Relaxed surfaces of La2SSe (R-3m)

Miller indices refer to the conventional cell with roughly a = 4.2 Å, c = 20.7 Å. A slab's termination, or an adsorbate's site, needn't be the most stable one. Unless it was free, the lattice is the bulk crystal's, which may come from another functional.

A (10-14) slab (6 La, 3 S and 3 Se atoms), relaxed in RPBE:
12
Lattice="4.2626 0 0 0 8.5807 0 0 0 21.8496" pbc="T T F"
Se 2.131 2.157 7.682
S 2.131 6.452 7.818
La 0 4.386 8.049
La 0 8.52 8.133
S 0 0 10.925
La 2.131 2.062 10.936
Se 0 4.29 10.925
La 2.131 6.519 10.914
La 0 0.06 13.716
La 0 4.195 13.801
S 2.131 2.129 14.032
Se 2.131 6.423 14.167

A (10-14) slab with H added as an adsorbate (1 H, 12 La, 6 S and 6 Se atoms), relaxed in RPBE with the first 14 atoms held:
25
Lattice="8.5252 0 0 0 8.5807 0 0 0 21.8496" pbc="T T F"
Se 2.131 2.157 6.432
Se 6.394 2.157 6.432
S 2.131 6.452 6.568
S 6.394 6.452 6.568
La 0 4.386 6.799
La 4.263 4.386 6.799
La 0 8.52 6.883
La 4.263 8.52 6.883
S 0 0 9.675
S 4.263 0 9.675
Se 0 4.29 9.675
Se 4.263 4.29 9.675
La 2.131 6.519 9.664
La 6.394 6.519 9.664
La 2.14 2.06 9.62
La 6.385 2.06 9.62
La 4.263 0.01 12.446
La 4.263 4.258 12.538
La 0 0.239 12.611
S 2.299 2.137 12.575
S 6.226 2.137 12.575
La 0 4 12.696
Se 2.08 6.423 12.911
Se 6.445 6.423 12.911
H 0 2.104 14.075

A (10-14) slab with H added as an adsorbate (1 H, 12 La, 6 S and 6 Se atoms), relaxed in RPBE with the first 14 atoms held:
25
Lattice="8.5252 0 0 0 8.5807 0 0 0 21.8496" pbc="T T F"
Se 2.131 2.157 6.432
Se 6.394 2.157 6.432
S 2.131 6.452 6.568
S 6.394 6.452 6.568
La 0 4.386 6.799
La 4.263 4.386 6.799
La 0 8.52 6.883
La 4.263 8.52 6.883
S 0 0 9.675
S 4.263 0 9.675
Se 0 4.29 9.675
Se 4.263 4.29 9.675
La 2.131 6.519 9.664
La 6.394 6.519 9.664
La 2.134 2.059 9.652
La 6.391 2.059 9.652
La 0 0.076 12.484
La 4.263 0.062 12.465
La 4.263 4.201 12.57
S 2.162 2.119 12.682
S 6.363 2.119 12.682
La 0 4.183 12.856
Se 2.147 6.449 12.863
Se 6.378 6.449 12.863
H 0 3.765 14.963

A (10-14) slab with N added as an adsorbate (12 La, 1 N, 6 S and 6 Se atoms), relaxed in RPBE with the first 14 atoms held:
25
Lattice="8.5252 0 0 0 8.5807 0 0 0 21.8496" pbc="T T F"
Se 2.131 2.157 6.432
Se 6.394 2.157 6.432
S 2.131 6.452 6.568
S 6.394 6.452 6.568
La 0 4.386 6.799
La 4.263 4.386 6.799
La 0 8.52 6.883
La 4.263 8.52 6.883
S 0 0 9.675
S 4.263 0 9.675
Se 0 4.29 9.675
Se 4.263 4.29 9.675
La 2.131 6.519 9.664
La 6.394 6.519 9.664
La 2.109 2.044 9.586
La 6.416 2.044 9.586
La 0 8.569 12.447
S 1.909 2.146 12.477
S 6.615 2.146 12.477
La 0 4.295 12.543
Se 2.134 6.43 12.973
Se 6.391 6.43 12.973
La 4.262 0.364 13.26
La 4.262 3.889 13.323
N 4.262 2.111 14.431

A (10-14) slab (12 La, 6 S and 6 Se atoms), relaxed in RPBE with the first 14 atoms held:
24
Lattice="8.5252 0 0 0 8.5807 0 0 0 21.8496" pbc="T T F"
Se 2.131 2.157 6.432
Se 6.394 2.157 6.432
S 2.131 6.452 6.568
S 6.394 6.452 6.568
La 0 4.386 6.799
La 4.263 4.386 6.799
La 0 8.52 6.883
La 4.263 8.52 6.883
S 0 0 9.675
S 4.263 0 9.675
Se 0 4.29 9.675
Se 4.263 4.29 9.675
La 2.131 6.519 9.664
La 6.394 6.519 9.664
La 2.13 2.066 9.689
La 6.395 2.066 9.689
La 0 0.059 12.465
La 4.262 0.061 12.464
La 0 4.197 12.549
La 4.262 4.195 12.549
S 2.134 2.128 12.785
S 6.391 2.128 12.785
Se 2.13 6.424 12.917
Se 6.395 6.424 12.917
